Relaxed structures from a DFT study of interstitial C in SiGe (F-43m)

They can include metastable forms and reference structures, such as a clean host or a free molecule. Learned potentials proposed many of the starting structures, and made any amorphous part.

A periodic cell (CGe128Si128, charge +1, net moment 1 μB), relaxed in HSE06:
257
Lattice="-11.1025 11.1025 11.1025 11.1025 -11.1025 11.1025 11.1025 11.1025 -11.1025" pbc="T T T"
Si 9.738 9.711 -9.711
Ge 8.354 8.323 -8.323
Ge 13.88 8.302 -8.302
Si 9.728 6.931 -6.931
Si 15.257 6.9 -6.9
Si 6.989 9.708 -6.911
Si 12.497 9.705 -6.927
Ge 8.327 5.551 -5.551
Ge 5.557 13.877 -5.558
Ge 13.882 5.491 -5.491
Ge 11.113 8.314 -5.539
Ge 8.36 11.107 -5.533
Si 9.709 4.158 -4.159
Si 6.934 6.942 -4.173
Si 6.943 12.486 -4.167
Si 15.26 4.074 -4.074
Si 12.494 6.919 -4.147
Si 9.732 9.709 -4.15
Ge 8.288 2.789 -2.789
Ge 11.107 5.527 -2.764
Ge 16.654 5.535 -2.765
Ge 5.537 5.565 -2.788
Ge 8.327 8.323 -2.78
Ge 13.875 8.318 -2.766
Ge 5.554 11.1 -2.78
Ge 8.323 13.876 -2.776
Ge 5.537 16.643 -2.78
Ge 13.907 2.617 -2.618
Si 4.152 1.399 -1.399
Si 9.649 1.392 -1.392
Si 12.496 4.132 -1.365
Si 6.911 4.175 -1.392
Si 9.712 6.93 -1.387
Si 15.267 6.93 -1.385
Si 4.157 6.951 -1.393
Si 6.941 9.713 -1.39
Si 12.49 9.711 -1.382
Si 4.16 12.479 -1.391
Si 9.712 12.49 -1.387
Si 6.912 15.243 -1.393
Si 1.395 15.253 -1.389
Si 4.154 18.032 -1.39
Si 15.514 1.247 -1.248
Ge 2.776 0 0
Ge 8.279 0 0
Ge 13.109 -0.001 0.002
C 14.976 0.001 -0.001
Ge 19.464 0 0
Ge 0.017 2.782 -0.004
Ge 5.532 2.783 -0.003
Ge 16.759 2.825 0.04
Ge 10.977 2.851 -0.019
Ge 13.875 5.546 0.003
Ge 2.774 5.562 -0.003
Ge 8.281 5.583 -0.007
Ge 0.006 8.337 0.001
Ge 5.537 8.342 -0.003
Ge 11.096 8.324 -0.001
Ge 2.771 11.102 0
Ge 8.325 11.102 0
Ge 0.006 13.868 -0.001
Ge 5.537 13.862 0.003
Ge 2.774 16.643 0.003
Ge 0.017 19.423 0.004
Si 15.513 -1.246 1.246
Si 4.152 -1.399 1.399
Si 9.649 -1.393 1.393
Si 1.394 1.39 1.39
Si 6.907 1.393 1.393
Si 18.123 1.413 1.413
Si -1.356 4.178 1.388
Si 4.154 4.172 1.39
Si 9.638 4.214 1.407
Si 15.274 4.16 1.376
Si 12.484 6.936 1.385
Si 1.395 6.952 1.389
Si 6.912 6.961 1.393
Si 4.16 9.726 1.391
Si 9.712 9.715 1.387
Si 1.387 12.484 1.392
Si 6.94 12.492 1.39
Si -1.37 15.252 1.394
Si 4.157 15.254 1.393
Si 1.394 18.03 1.397
Si 12.236 1.531 1.533
Ge 13.905 -2.617 2.617
Ge 8.288 -2.789 2.789
Ge 0.017 -0.004 2.782
Ge 5.532 -0.003 2.784
Ge 16.758 0.04 2.824
Ge -2.717 2.797 2.797
Ge 2.774 2.781 2.781
Ge 8.285 2.785 2.785
Ge 13.892 2.772 2.772
Ge 0.016 5.565 2.78
Ge 5.537 5.562 2.78
Ge 11.093 5.553 2.774
Ge 2.777 8.338 2.78
Ge 8.323 8.329 2.776
Ge 13.879 8.322 2.765
Ge -0.007 11.103 2.779
Ge 5.554 11.105 2.781
Ge -2.775 13.883 2.779
Ge 2.772 13.868 2.784
Ge 0.011 16.642 2.788
Ge 5.537 16.639 2.788
Ge 10.976 -0.019 2.853
Si 15.26 -4.073 4.073
Si 12.495 -1.365 4.133
Si 9.709 -4.159 4.159
Si 6.911 -1.393 4.176
Si -1.356 1.387 4.179
Si 4.154 1.39 4.173
Si 9.637 1.407 4.215
Si 15.275 1.376 4.16
Si -4.153 4.16 4.16
Si 1.392 4.171 4.171
Si 6.915 4.175 4.175
Si 12.482 4.157 4.157
Si -1.391 6.937 4.161
Si 4.158 6.95 4.172
Si 9.711 6.942 4.165
Si 15.26 6.931 4.153
Si 1.381 9.717 4.167
Si 6.943 9.719 4.167
Si -1.391 12.489 4.172
Si 4.165 12.487 4.172
Si 1.391 15.249 4.183
Si 6.934 15.263 4.173
Ge 13.882 -5.491 5.49
Ge 11.107 -2.765 5.528
Ge 16.654 -2.765 5.535
Ge 13.875 0.003 5.546
Ge 13.876 5.542 5.543
Ge -0.009 8.329 5.549
Ge 11.118 8.323 5.538
Ge -2.822 11.109 5.52
Ge 8.36 11.098 5.533
Ge 8.328 -5.552 5.552
Ge 5.537 -2.788 5.566
Ge 2.774 -0.003 5.562
Ge 8.28 -0.007 5.584
Ge 0.016 2.779 5.565
Ge 5.537 2.779 5.562
Ge 11.093 2.773 5.554
Ge -2.778 5.552 5.552
Ge 2.774 5.56 5.56
Ge 8.325 5.55 5.55
Ge 5.557 8.328 5.558
Ge 2.773 11.099 5.557
Ge 0.004 13.867 5.575
Ge 5.552 13.867 5.567
Si 9.729 -6.931 6.931
Si 15.257 -6.9 6.9
Si 6.934 -4.173 6.942
Si 12.494 -4.147 6.92
Si 9.712 -1.387 6.93
Si 15.268 -1.385 6.931
Si 12.484 1.385 6.936
Si -1.391 4.161 6.938
Si 4.158 4.171 6.95
Si 9.711 4.165 6.942
Si 15.26 4.153 6.931
Si -4.188 6.928 6.928
Si 1.379 6.945 6.946
Si 6.95 6.943 6.943
Si 12.494 6.932 6.932
Si -1.464 9.695 6.888
Si 4.172 9.727 6.942
Si 9.746 9.715 6.924
Si -4.191 12.495 6.927
Si 6.989 12.497 6.911
Si 4.157 -1.393 6.951
Si 1.395 1.389 6.952
Si 6.912 1.392 6.962
Si 1.393 12.468 6.97
Ge 8.354 -8.323 8.323
Ge 13.88 -8.302 8.302
Ge 11.113 -5.54 8.315
Ge 8.327 -2.78 8.323
Ge 13.875 -2.766 8.318
Ge 0.006 0 8.337
Ge 5.537 -0.003 8.343
Ge 11.096 -0.001 8.324
Ge 2.777 2.78 8.338
Ge 8.323 2.776 8.329
Ge 13.88 2.765 8.322
Ge -0.009 5.549 8.329
Ge 11.118 5.538 8.323
Ge 5.557 5.558 8.328
Ge -2.817 8.318 8.318
Ge 2.79 8.331 8.331
Ge 8.386 8.306 8.306
Ge 13.877 8.321 8.322
Ge -5.57 11.105 8.319
Ge -0.125 11.121 8.251
Ge 5.656 11.062 8.278
Si 1.134 9.571 9.572
Si 9.738 -9.711 9.711
Si 6.989 -6.911 9.708
Si 12.497 -6.928 9.705
Si 9.732 -4.15 9.709
Si 6.941 -1.39 9.713
Si 12.49 -1.382 9.711
Si 4.16 1.391 9.726
Si 9.712 1.387 9.715
Si 1.381 4.166 9.718
Si 6.943 4.167 9.719
Si -1.465 6.888 9.695
Si 4.172 6.942 9.727
Si 9.746 6.924 9.715
Si -9.708 9.712 9.713
Si -4.196 9.709 9.709
Si 7.021 9.689 9.689
Ge 8.36 -5.533 11.107
Ge 5.554 -2.781 11.1
Ge 2.771 0 11.103
Ge 8.325 0 11.103
Ge -0.007 2.778 11.104
Ge 5.554 2.78 11.105
Ge -2.822 5.519 11.11
Ge 8.36 5.533 11.098
Ge 2.773 5.557 11.099
Ge -5.571 8.319 11.106
Ge -0.126 8.25 11.121
Ge 5.656 8.278 11.062
Si 6.943 -4.167 12.486
Si 4.16 -1.391 12.479
Si 9.712 -1.387 12.49
Si 1.387 1.392 12.485
Si 6.941 1.39 12.492
Si -1.391 4.172 12.49
Si 4.165 4.172 12.487
Si -4.191 6.927 12.495
Si 6.989 6.911 12.497
Si 1.393 6.97 12.468
Ge 5.557 -5.559 13.877
Ge 8.323 -2.776 13.876
Ge 0.006 -0.001 13.868
Ge 5.537 0.003 13.863
Ge -2.775 2.779 13.883
Ge 2.772 2.784 13.869
Ge 0.004 5.574 13.867
Ge 5.552 5.567 13.867
Si 6.912 -1.393 15.244
Si 1.391 4.183 15.25
Si 1.395 -1.389 15.253
Si -1.37 1.394 15.252
Si 4.157 1.393 15.254
Si 6.934 4.173 15.263
Ge 5.537 -2.78 16.643
Ge 2.774 0.003 16.643
Ge 0.011 2.788 16.642
Ge 5.537 2.788 16.64
Si 4.154 -1.39 18.033
Si 1.394 1.397 18.03
Ge 0.017 0.004 19.423

A periodic cell (CGe128Si128), relaxed in HSE06:
257
Lattice="-11.1025 11.1025 11.1025 11.1025 -11.1025 11.1025 11.1025 11.1025 -11.1025" pbc="T T T"
Si 9.731 9.714 -9.714
Ge 8.357 8.32 -8.32
Ge 13.879 8.3 -8.3
Si 9.731 6.931 -6.931
Si 15.256 6.897 -6.897
Si 7.003 9.714 -6.905
Si 12.496 9.705 -6.927
Ge 8.329 5.551 -5.551
Ge 13.888 5.482 -5.483
Ge 11.117 8.311 -5.536
Ge 8.371 11.103 -5.527
Si 9.709 4.158 -4.158
Si 6.933 6.943 -4.174
Si 6.944 12.485 -4.172
Si 15.262 4.061 -4.061
Si 12.496 6.915 -4.144
Si 9.74 9.709 -4.144
Ge 8.285 2.789 -2.789
Ge 11.109 5.523 -2.761
Ge 16.661 5.531 -2.762
Ge 5.536 5.567 -2.789
Ge 8.329 8.322 -2.78
Ge 13.877 8.314 -2.763
Ge 5.554 11.1 -2.784
Ge 8.322 13.876 -2.778
Ge 5.535 16.641 -2.782
Ge 13.921 2.598 -2.598
Si 4.151 1.399 -1.4
Si 9.646 1.394 -1.394
Si 12.496 4.122 -1.366
Si 6.909 4.177 -1.393
Si 9.712 6.929 -1.387
Si 15.268 6.924 -1.383
Si 4.155 6.952 -1.394
Si 6.94 9.714 -1.391
Si 12.493 9.709 -1.379
Si 4.16 12.479 -1.393
Si 9.712 12.491 -1.387
Si 6.91 15.241 -1.393
Si 1.395 15.252 -1.391
Si 4.153 18.031 -1.391
Si 15.512 1.212 -1.213
Ge 2.775 0 0
Ge 8.278 0 0
Ge 13.15 0 0
Ge 19.448 0 0
Ge 0.014 2.781 -0.005
Ge 5.531 2.784 -0.002
Ge 16.751 2.825 0.009
Ge 10.969 2.852 -0.016
Ge 13.875 5.537 0.004
Ge 2.773 5.563 -0.003
Ge 8.276 5.586 -0.005
Ge 0.012 8.342 0
Ge 5.536 8.344 -0.003
Ge 11.096 8.322 0
Ge 2.774 11.102 0
Ge 8.324 11.103 0
Ge 0.012 13.863 0
Ge 5.536 13.861 0.003
Ge 2.773 16.642 0.003
Ge 0.014 19.424 0.005
Si 15.512 -1.213 1.213
Si 4.151 -1.4 1.4
Si 9.645 -1.395 1.395
Si 1.393 1.391 1.391
Si 6.907 1.394 1.394
Si 18.098 1.412 1.412
Si 15.278 4.145 1.368
Si -1.358 4.177 1.39
Si 4.153 4.174 1.391
Si 9.634 4.217 1.404
Si 12.484 6.932 1.383
Si 1.395 6.953 1.391
Si 6.91 6.964 1.393
Si 4.16 9.726 1.393
Si 9.712 9.714 1.387
Si 1.39 12.481 1.393
Si 6.94 12.491 1.391
Si -1.363 15.246 1.394
Si 4.155 15.252 1.394
Si 1.393 18.03 1.397
Si 12.219 1.514 1.513
Ge 13.923 -2.599 2.599
Ge 13.885 2.75 2.75
Ge 8.285 -2.789 2.789
Ge 0.014 -0.005 2.781
Ge 5.531 -0.002 2.784
Ge 16.752 0.009 2.825
Ge -2.726 2.787 2.787
Ge 2.773 2.783 2.783
Ge 8.286 2.786 2.785
Ge 11.093 5.55 2.773
Ge 16.655 5.535 2.769
Ge 0.015 5.563 2.78
Ge 5.535 5.564 2.782
Ge 2.777 8.338 2.783
Ge 8.322 8.329 2.778
Ge 13.879 8.319 2.764
Ge -0.007 11.102 2.781
Ge 5.554 11.105 2.784
Ge -2.774 13.882 2.78
Ge 2.774 13.866 2.788
Ge 0.014 16.638 2.791
Ge 5.536 16.638 2.789
Ge 10.969 -0.016 2.852
Si 15.262 -4.062 4.062
Si 12.497 -1.367 4.122
Si 15.278 1.368 4.145
Si 12.488 4.144 4.145
Si 15.262 6.926 4.15
Si 9.709 -4.158 4.158
Si 6.909 -1.393 4.177
Si -1.358 1.39 4.177
Si 4.153 1.391 4.174
Si 9.635 1.404 4.217
Si -4.152 4.156 4.156
Si 1.393 4.175 4.175
Si 6.915 4.175 4.175
Si -1.39 6.938 4.163
Si 9.712 6.94 4.164
Si 4.159 6.953 4.176
Si 1.382 9.719 4.171
Si 6.944 9.719 4.172
Si -1.391 12.489 4.174
Si 4.166 12.486 4.179
Si 1.393 15.247 4.188
Si 6.933 15.262 4.174
Ge 13.889 -5.483 5.483
Ge 11.109 -2.761 5.523
Ge 16.661 -2.762 5.531
Ge 13.875 0.004 5.537
Ge 11.094 2.773 5.55
Ge 16.655 2.769 5.536
Ge 13.875 5.536 5.536
Ge 11.117 8.322 5.539
Ge -2.827 11.107 5.516
Ge 8.371 11.101 5.527
Ge 8.329 -5.551 5.551
Ge 5.536 -2.789 5.567
Ge 2.773 -0.003 5.563
Ge 8.277 -0.005 5.586
Ge 0.015 2.78 5.563
Ge 5.535 2.782 5.564
Ge -2.78 5.55 5.55
Ge 2.772 5.567 5.567
Ge 8.323 5.553 5.553
Ge -0.009 8.329 5.553
Ge 5.552 8.334 5.567
Ge 2.772 11.098 5.565
Ge 0.006 13.863 5.58
Ge 5.558 13.864 5.572
Si 9.731 -6.931 6.931
Si 15.256 -6.897 6.897
Si 6.933 -4.174 6.943
Si 12.496 -4.144 6.915
Si 9.712 -1.387 6.929
Si 15.268 -1.383 6.924
Si 12.485 1.383 6.932
Si 15.262 4.15 6.926
Si -1.39 4.163 6.938
Si 9.712 4.164 6.94
Si -4.188 6.927 6.927
Si 6.95 6.946 6.946
Si 12.496 6.927 6.927
Si -1.469 9.699 6.885
Si 9.745 9.713 6.926
Si -4.193 12.495 6.925
Si 7.003 12.491 6.905
Si 4.155 -1.394 6.953
Si 1.395 1.391 6.953
Si 6.91 1.393 6.964
Si 4.159 4.176 6.953
Si 1.386 6.958 6.958
Si 4.175 9.735 6.957
Si 1.394 12.469 6.98
Ge -0.134 11.118 8.25
Ge 8.357 -8.32 8.32
Ge 13.88 -8.301 8.301
Ge 11.117 -5.536 8.311
Ge 8.329 -2.78 8.323
Ge 13.877 -2.763 8.314
Ge 0.012 0 8.342
Ge 5.536 -0.003 8.344
Ge 11.096 0 8.322
Ge 2.777 2.783 8.338
Ge 8.322 2.778 8.33
Ge 13.879 2.764 8.319
Ge 11.117 5.539 8.322
Ge -0.009 5.553 8.329
Ge 5.552 5.567 8.334
Ge -2.817 8.317 8.317
Ge 8.376 8.315 8.315
Ge 13.875 8.32 8.32
Ge -5.571 11.105 8.318
Ge 5.649 11.094 8.277
Ge 2.782 8.353 8.353
Si 1.116 9.589 9.588
Si 9.731 -9.714 9.714
Si 7.003 -6.906 9.714
Si 12.496 -6.927 9.705
Si 9.74 -4.144 9.709
Si 6.94 -1.391 9.714
Si 12.493 -1.379 9.709
Si 4.16 1.393 9.726
Si 9.712 1.387 9.714
Si 1.382 4.171 9.719
Si 6.944 4.172 9.719
Si -1.468 6.886 9.699
Si 9.744 6.926 9.713
Si 4.175 6.958 9.735
Si -9.71 9.712 9.712
Si -4.196 9.709 9.709
Si 6.996 9.691 9.691
Ge 8.371 -5.527 11.104
Ge 5.554 -2.784 11.1
Ge 2.774 0 11.102
Ge 8.324 0 11.103
Ge -0.007 2.781 11.102
Ge 5.554 2.784 11.105
Ge -2.826 5.516 11.108
Ge 8.371 5.527 11.101
Ge 2.773 5.565 11.098
Ge -5.571 8.318 11.105
Ge -0.133 8.251 11.118
Ge 5.649 8.277 11.094
C 3.882 11.101 11.102
Si 6.944 -4.173 12.486
Si 4.16 -1.393 12.478
Si 9.712 -1.387 12.491
Si 1.39 1.393 12.481
Si 6.94 1.391 12.491
Si -1.391 4.174 12.49
Si 4.166 4.179 12.486
Si -4.193 6.925 12.495
Si 7.003 6.905 12.491
Si 1.394 6.981 12.469
Ge 8.322 -2.778 13.875
Ge 0.012 0 13.863
Ge 5.536 0.003 13.861
Ge -2.774 2.78 13.882
Ge 2.774 2.788 13.866
Ge 0.006 5.58 13.863
Ge 5.558 5.571 13.865
Si 6.909 -1.393 15.241
Si -1.363 1.394 15.246
Si 1.393 4.188 15.247
Si 1.395 -1.391 15.252
Si 4.155 1.394 15.252
Si 6.933 4.174 15.262
Ge 5.535 -2.782 16.641
Ge 2.773 0.003 16.642
Ge 0.014 2.791 16.638
Ge 5.536 2.788 16.638
Si 4.153 -1.391 18.031
Si 1.393 1.397 18.03
Ge 0.014 0.005 19.424

A periodic cell (CGe128Si128, charge -1, net moment 1 μB), relaxed in HSE06:
257
Lattice="-11.1025 11.1025 11.1025 11.1025 -11.1025 11.1025 11.1025 11.1025 -11.1025" pbc="T T T"
Si 9.73 9.713 -9.713
Ge 8.358 8.318 -8.318
Ge 13.881 8.3 -8.3
Si 9.733 6.929 -6.929
Si 15.255 6.895 -6.895
Si 7.006 9.711 -6.9
Si 12.496 9.704 -6.926
Ge 8.33 5.548 -5.549
Ge 13.892 5.481 -5.481
Ge 11.119 8.309 -5.534
Ge 8.373 11.1 -5.524
Si 9.71 4.155 -4.155
Si 6.934 6.943 -4.174
Si 6.943 12.484 -4.174
Si 15.26 4.058 -4.058
Si 12.496 6.912 -4.142
Si 9.743 9.708 -4.14
Ge 8.293 2.782 -2.782
Ge 11.113 5.517 -2.756
Ge 16.664 5.529 -2.764
Ge 5.538 5.564 -2.788
Ge 8.331 8.319 -2.777
Ge 13.878 8.311 -2.762
Ge 5.554 11.097 -2.786
Ge 8.32 13.874 -2.779
Ge 5.534 16.639 -2.784
Ge 13.931 2.592 -2.592
Si 4.152 1.397 -1.398
Si 9.662 1.392 -1.392
Si 12.498 4.112 -1.365
Si 6.912 4.175 -1.393
Si 9.712 6.924 -1.385
Si 15.27 6.92 -1.382
Si 4.156 6.952 -1.396
Si 6.941 9.713 -1.392
Si 12.493 9.707 -1.377
Si 4.157 12.474 -1.394
Si 6.902 15.233 -1.393
Si 1.396 15.25 -1.391
Si 4.154 18.031 -1.391
Si 15.483 1.207 -1.208
Ge 2.776 -0.002 0.002
Ge 8.289 -0.002 0.001
Ge 19.446 0 0
Ge 0.014 2.782 -0.006
Ge 5.534 2.783 -0.001
Ge 10.981 2.848 -0.002
Ge 16.748 2.814 0
Ge 13.877 5.53 0.003
Ge 2.774 5.563 -0.003
Ge 8.272 5.587 0
Ge 0.012 8.342 0
Ge 5.533 8.346 -0.002
Ge 11.097 8.318 0.001
Ge 2.771 11.1 0
Ge 8.325 11.102 0
Ge 0.014 13.86 0.001
Ge 5.53 13.854 0.002
Ge 2.774 16.641 0.003
Ge 0.014 19.424 0.006
Ge 13.135 -0.169 0.17
Si 15.53 -1.204 1.203
Si 4.153 -1.401 1.401
Si 9.669 -1.391 1.39
Si 1.393 1.391 1.391
Si 6.912 1.392 1.392
Si 18.098 1.415 1.412
Si 15.279 4.134 1.367
Si -1.356 4.178 1.39
Si 4.154 4.174 1.391
Si 9.631 4.214 1.398
Si 12.486 6.925 1.383
Si 1.396 6.954 1.392
Si 6.906 6.967 1.394
Si -1.39 9.715 1.39
Si 4.159 9.728 1.395
Si 9.713 9.712 1.388
Si 1.391 12.48 1.395
Si 6.942 12.492 1.392
Si -1.36 15.242 1.395
Si 4.156 15.252 1.396
Si 1.393 18.029 1.398
Si 12.224 1.497 1.495
Ge 13.933 -2.568 2.568
Ge 13.875 2.738 2.739
Ge 8.297 -2.78 2.78
Ge 0.014 -0.006 2.781
Ge 5.534 -0.002 2.784
Ge 16.764 0.005 2.826
Ge -2.725 2.788 2.786
Ge 2.773 2.783 2.784
Ge 8.284 2.788 2.788
Ge 11.09 5.544 2.771
Ge 16.652 5.53 2.766
Ge 0.015 5.565 2.781
Ge 5.532 5.567 2.785
Ge 2.776 8.34 2.787
Ge 8.321 8.329 2.78
Ge 13.879 8.316 2.762
Ge -0.006 11.101 2.785
Ge 5.556 11.106 2.786
Ge -2.771 13.879 2.783
Ge 2.776 13.864 2.791
Ge 0.016 16.636 2.793
Ge 5.539 16.64 2.789
Ge 10.967 0.018 2.855
Si 15.252 -4.057 4.057
Si 12.497 -1.354 4.099
Si 15.279 1.365 4.136
Si 12.487 4.136 4.139
Si 15.26 6.922 4.148
Si 9.713 -4.154 4.154
Si 6.913 -1.395 4.175
Si -1.359 1.389 4.177
Si 4.154 1.391 4.174
Si 9.617 1.401 4.228
Si -4.152 4.156 4.156
Si 1.394 4.176 4.177
Si 6.913 4.176 4.175
Si -1.389 6.94 4.166
Si 9.714 6.937 4.162
Si 4.157 6.954 4.181
Si 1.383 9.72 4.177
Si 6.943 9.719 4.175
Si -1.39 12.487 4.178
Si 4.167 12.485 4.183
Si 1.393 15.244 4.191
Si 6.936 15.262 4.175
Ge 8.333 -5.548 5.548
Ge 13.895 -5.484 5.484
Ge 11.119 -2.752 5.51
Ge 16.66 -2.77 5.529
Ge 13.875 0.001 5.53
Ge 11.087 2.771 5.548
Ge 16.652 2.765 5.531
Ge -2.78 5.549 5.55
Ge 13.87 5.53 5.533
Ge 11.118 8.321 5.538
Ge -2.831 11.103 5.515
Ge 8.371 11.103 5.528
Ge 5.538 -2.789 5.565
Ge 2.774 -0.003 5.564
Ge 8.266 -0.004 5.596
Ge 0.014 2.779 5.563
Ge 5.534 2.784 5.566
Ge 2.767 5.57 5.572
Ge 8.322 5.553 5.553
Ge -0.012 8.331 5.559
Ge 5.549 8.336 5.572
Ge 2.775 11.099 5.572
Ge 0.01 13.859 5.585
Ge 5.561 13.867 5.573
Si 9.732 -6.93 6.93
Si 15.255 -6.899 6.899
Si 6.936 -4.175 6.943
Si 12.496 -4.142 6.909
Si 9.715 -1.388 6.923
Si 15.269 -1.384 6.918
Si 12.485 1.382 6.926
Si 15.261 4.148 6.923
Si -1.39 4.162 6.939
Si 9.713 4.163 6.94
Si -4.19 6.928 6.926
Si 6.95 6.947 6.947
Si 12.496 6.925 6.927
Si -1.471 9.705 6.889
Si 9.746 9.712 6.924
Si -4.191 12.495 6.928
Si 7.002 12.489 6.908
Si 4.156 -1.396 6.953
Si 1.396 1.391 6.955
Si 6.902 1.392 6.972
Si 4.159 4.179 6.955
Si 1.385 6.964 6.967
Si 4.177 9.736 6.968
Si 1.396 12.468 6.99
Ge 8.357 -8.319 8.319
Ge 13.881 -8.303 8.303
Ge 11.119 -5.533 8.308
Ge 8.333 -2.779 8.32
Ge 13.878 -2.764 8.311
Ge 0.014 -0.001 8.345
Ge 11.097 0 8.319
Ge 2.775 2.786 8.341
Ge 8.32 2.779 8.331
Ge 13.878 2.762 8.316
Ge 11.116 5.539 8.324
Ge -0.015 5.554 8.331
Ge 5.55 5.572 8.337
Ge -2.819 8.314 8.315
Ge 8.377 8.317 8.315
Ge 13.875 8.319 8.32
Ge -5.569 11.103 8.32
Ge -0.121 11.105 8.255
Ge 5.646 11.103 8.288
Ge 5.53 -0.003 8.35
Ge 2.772 8.364 8.365
Si 1.121 9.607 9.606
Si 9.73 -9.714 9.714
Si 7.001 -6.908 9.716
Si 12.496 -6.927 9.704
Si 9.74 -4.144 9.709
Si 6.942 -1.392 9.713
Si 12.492 -1.381 9.707
Si -1.39 1.389 9.716
Si 4.157 1.394 9.731
Si 9.713 1.386 9.713
Si 1.383 4.177 9.721
Si 6.943 4.174 9.721
Si -1.486 6.874 9.701
Si 9.744 6.925 9.714
Si 4.177 6.966 9.737
Si -9.71 9.711 9.712
Si -4.191 9.71 9.711
Si 6.996 9.691 9.688
Ge 8.371 -5.528 11.102
Ge 5.556 -2.786 11.099
Ge 2.771 0 11.105
Ge 8.325 0 11.103
Ge -0.006 2.784 11.102
Ge 5.554 2.786 11.108
Ge -2.837 5.506 11.106
Ge 8.374 5.523 11.105
Ge 2.773 5.572 11.101
Ge -0.136 8.247 11.085
Ge -5.568 8.318 11.104
Ge 5.662 8.276 11.098
C 3.885 11.099 11.103
Si 6.944 -4.175 12.486
Si 4.159 -1.395 12.477
Si 1.39 1.395 12.483
Si 6.941 1.391 12.492
Si -1.388 4.179 12.49
Si 4.167 4.184 12.487
Si -4.19 6.927 12.497
Si 7.007 6.9 12.494
Si 1.394 7.004 12.456
Ge 8.321 -2.78 13.876
Ge 0.012 0 13.863
Ge 5.533 0.002 13.858
Ge -2.77 2.783 13.881
Ge 2.775 2.791 13.866
Ge 0.016 5.592 13.855
Ge 5.558 5.573 13.872
Si 6.906 -1.394 15.238
Si -1.362 1.394 15.247
Si 1.394 4.193 15.245
Si 1.396 -1.392 15.251
Si 4.156 1.395 15.253
Si 6.934 4.174 15.262
Ge 5.532 -2.785 16.638
Ge 2.774 0.003 16.642
Ge 0.016 2.794 16.636
Ge 5.538 2.788 16.641
Si 4.154 -1.391 18.031
Si 1.393 1.398 18.029
Ge 0.014 0.006 19.423
